Relaxed structures from a DFT study of the aqueous oxidation of the Ge-Si bond of GeH(GeH3)(SiH3)-SiH3 (a cluster model of SiGe) by HO2⁻; 3 further explicit waters, multistep oxidation

They can include metastable forms and fragments. Learned potentials proposed many of the starting structures.

The reactants' complex (2 Ge, 17 H, 5 O and 2 Si atoms, charge -1, singlet), relaxed in B3LYP-D4 in a continuum of water:
26
pbc="F F F"
Si -1.463 1.625 -0.322
Ge -1.382 -0.573 -1.257
Ge -0.38 -2.244 0.212
Si -3.599 -1.271 -1.824
O 3.017 -0.475 1.375
O 2.06 0.546 0.947
O 2.348 0.599 -1.667
O 3.273 2.815 1.51
O 0.302 0.583 2.9
H -2.235 1.602 0.947
H -0.112 2.176 -0.058
H -2.162 2.532 -1.272
H -0.552 -0.525 -2.563
H -0.911 -3.647 -0.158
H 1.156 -2.274 0.072
H -0.74 -1.979 1.688
H -3.579 -2.609 -2.473
H -4.245 -0.307 -2.754
H -4.43 -1.361 -0.595
H 2.558 -1.302 1.147
H 2.203 0.565 -0.669
H 1.584 0.141 -2.045
H 3.8 3.034 0.728
H 2.826 1.941 1.282
H -0.299 -0.153 2.715
H 0.962 0.564 2.136

The products' complex (2 Ge, 17 H, 5 O and 2 Si atoms, charge -1, singlet), relaxed in B3LYP-D4 in a continuum of water:
26
pbc="F F F"
Si 0.664 2.603 -1.11
Ge 0.477 0.42 -2.091
Ge 2.443 -1.011 -1.837
Si -2.106 1.412 1.688
O -0.96 -0.427 -1.343
O -1.144 0.223 1.179
O -1.377 -2.279 1.986
O 1.387 0.039 1.971
O -0.596 -3.07 -0.609
H 1.443 3.482 -2.023
H 1.356 2.55 0.2
H -0.688 3.189 -0.921
H 0.095 0.522 -3.586
H 2.709 -1.33 -0.351
H 3.694 -0.309 -2.408
H 2.246 -2.346 -2.585
H -1.344 2.601 2.183
H -2.994 0.988 2.817
H -3.013 1.918 0.611
H -1.055 -0.161 -0.372
H -0.695 -2.404 2.661
H -1.308 -1.31 1.724
H 1.854 -0.337 1.209
H 0.44 0.132 1.662
H -0.836 -2.93 0.334
H -0.694 -2.165 -0.988

An intermediate (2 Ge, 17 H, 5 O and 2 Si atoms, charge -1, singlet), relaxed in B3LYP-D4 in a continuum of water:
26
pbc="F F F"
Si 0.714 2.667 -0.792
Ge -1.252 1.238 -0.764
Ge -0.571 0.131 -2.897
Si 0.636 0.976 3.064
O -0.104 -1.452 2.906
O 0.81 -0.511 2.275
O 1.652 -1.524 -0.191
O -0.517 -3.09 -0.841
O -1.908 -1.595 1.018
H 1.021 3.408 -2.059
H 0.687 3.732 0.262
H 1.959 1.885 -0.507
H -2.189 2.318 -1.481
H -0.636 0.953 -4.224
H 0.904 -0.383 -2.866
H -1.383 -1.162 -3.228
H 1.607 1.834 2.355
H -0.75 1.471 2.93
H 0.991 0.811 4.492
H -0.824 -1.536 2.195
H 1.637 -0.81 -0.849
H 1.368 -1.101 0.648
H -0.814 -2.802 -1.719
H 0.301 -2.56 -0.667
H -1.839 -0.702 0.596
H -1.499 -2.195 0.345

An intermediate (2 Ge, 17 H, 5 O and 2 Si atoms, charge -1, singlet), relaxed in B3LYP-D4 in a continuum of water:
26
pbc="F F F"
Si 1.368 1.856 3.699
Ge 1.496 -0.185 2.426
Ge 3.634 0.177 1.252
Si -0.538 -0.774 0.853
O -1.838 -1.302 -0.312
O -2.953 -0.369 -0.338
O -1.386 -2.342 -2.742
O -1.366 -0.096 -4.27
O -2.194 1.462 -2.187
H 2.57 2.189 4.523
H 1.157 3.032 2.801
H 0.214 1.862 4.649
H 1.963 -1.196 3.545
H 3.52 1.302 0.186
H 4.109 -1.076 0.464
H 4.849 0.583 2.135
H -1.424 -0.774 2.046
H -0.301 0.539 0.195
H 0.195 -2.003 0.436
H -2.666 0.302 -1.018
H -1.576 -1.976 -1.834
H -2.107 -2.963 -2.922
H -2.039 -0.16 -4.964
H -1.402 -0.965 -3.79
H -1.41 1.925 -1.856
H -1.877 0.952 -2.977
